Relaxed surfaces of YNiP (P63/mmc)

Miller indices refer to the conventional cell with roughly a = 3.9 Å, c = 7.7 Å. A slab's termination, or an adsorbate's site, needn't be the most stable one. Unless it was free, the lattice is the bulk crystal's, which may come from another functional.

A (10-12) slab with C added as an adsorbate (1 C, 12 Ni, 12 P and 12 Y atoms), relaxed in r2SCAN with the first 20 atoms held:
37
Lattice="7.7235 0 0 0 10.285 0 0 0 21.2279" pbc="T T F"
P 1.931 3.78 6.541
P 5.793 3.78 6.541
Ni 0 8.816 6.561
Ni 3.862 8.816 6.561
Y 0 5.803 6.806
Y 3.862 5.803 6.806
Y 1.931 0.837 6.99
Y 5.793 0.837 6.99
P 1.931 8.118 7.126
P 5.793 8.118 7.126
Ni 0 2.92 7.236
Ni 3.862 2.92 7.236
Ni 1.931 6.743 8.881
Ni 5.793 6.743 8.881
P 0 1.542 9.018
P 3.862 1.542 9.018
Y 1.931 3.76 9.364
Y 5.793 3.76 9.364
Y 0 8.903 9.364
Y 3.862 8.903 9.364
P 3.862 5.933 9.641
P 0 5.969 9.689
Ni 1.931 0.791 9.872
Ni 5.793 0.791 9.872
Ni 3.862 4.509 11.452
P 1.839 9.708 11.657
P 5.884 9.708 11.657
Ni 0 5 11.809
Y 2.172 6.728 11.789
Y 5.551 6.728 11.789
Y 0 1.705 11.922
Y 3.862 1.723 11.945
Ni 3.862 9.059 12.068
P 1.91 3.732 12.168
P 5.814 3.732 12.167
Ni 0 8.558 12.213
C 0 6.774 12.464

A (10-12) slab with C added as an adsorbate (1 C, 12 Ni, 12 P and 12 Y atoms), relaxed in r2SCAN with the first 20 atoms held:
37
Lattice="7.7235 0 0 0 10.285 0 0 0 21.2279" pbc="T T F"
P 1.931 3.78 6.541
P 5.793 3.78 6.541
Ni 0 8.816 6.561
Ni 3.862 8.816 6.561
Y 0 5.803 6.806
Y 3.862 5.803 6.806
Y 1.931 0.837 6.99
Y 5.793 0.837 6.99
P 1.931 8.118 7.126
P 5.793 8.118 7.126
Ni 0 2.92 7.236
Ni 3.862 2.92 7.236
Ni 1.931 6.743 8.881
Ni 5.793 6.743 8.881
P 0 1.542 9.018
P 3.862 1.542 9.018
Y 1.931 3.76 9.364
Y 5.793 3.76 9.364
Y 0 8.903 9.364
Y 3.862 8.903 9.364
Ni 1.931 0.815 9.735
P 3.869 5.96 9.706
P 7.717 5.96 9.706
Ni 5.793 0.765 9.866
Ni 3.871 4.522 11.475
Ni 7.714 4.521 11.475
P 1.931 10.011 11.532
P 5.793 9.619 11.66
Y 1.931 6.45 11.774
Y 5.793 6.685 11.781
Y 3.916 1.682 11.946
Y 7.669 1.682 11.945
P 1.931 3.636 12.176
P 5.793 3.718 12.205
Ni 0.14 8.882 12.256
Ni 3.722 8.882 12.256
C 1.931 8.612 12.681

A (10-12) slab (12 Ni, 12 P and 12 Y atoms), relaxed in r2SCAN with the first 20 atoms held:
36
Lattice="7.7235 0 0 0 10.285 0 0 0 21.2279" pbc="T T F"
P 1.931 3.78 6.541
P 5.793 3.78 6.541
Ni 0 8.816 6.561
Ni 3.862 8.816 6.561
Y 0 5.803 6.806
Y 3.862 5.803 6.806
Y 1.931 0.837 6.99
Y 5.793 0.837 6.99
P 1.931 8.118 7.126
P 5.793 8.118 7.126
Ni 0 2.92 7.236
Ni 3.862 2.92 7.236
Ni 1.931 6.743 8.881
Ni 5.793 6.743 8.881
P 0 1.542 9.018
P 3.862 1.542 9.018
Y 1.931 3.76 9.364
Y 5.793 3.76 9.364
Y 0 8.903 9.364
Y 3.862 8.903 9.364
P 0 5.975 9.708
P 3.862 5.975 9.708
Ni 1.931 0.776 9.849
Ni 5.793 0.776 9.849
Ni 0 4.601 11.495
Ni 3.862 4.601 11.495
P 1.931 9.687 11.608
P 5.793 9.687 11.608
Y 1.931 6.686 11.734
Y 5.793 6.686 11.734
Y 0 1.719 11.919
Y 3.862 1.719 11.919
P 1.931 3.74 12.186
P 5.793 3.74 12.186
Ni 0 8.992 12.162
Ni 3.862 8.993 12.162
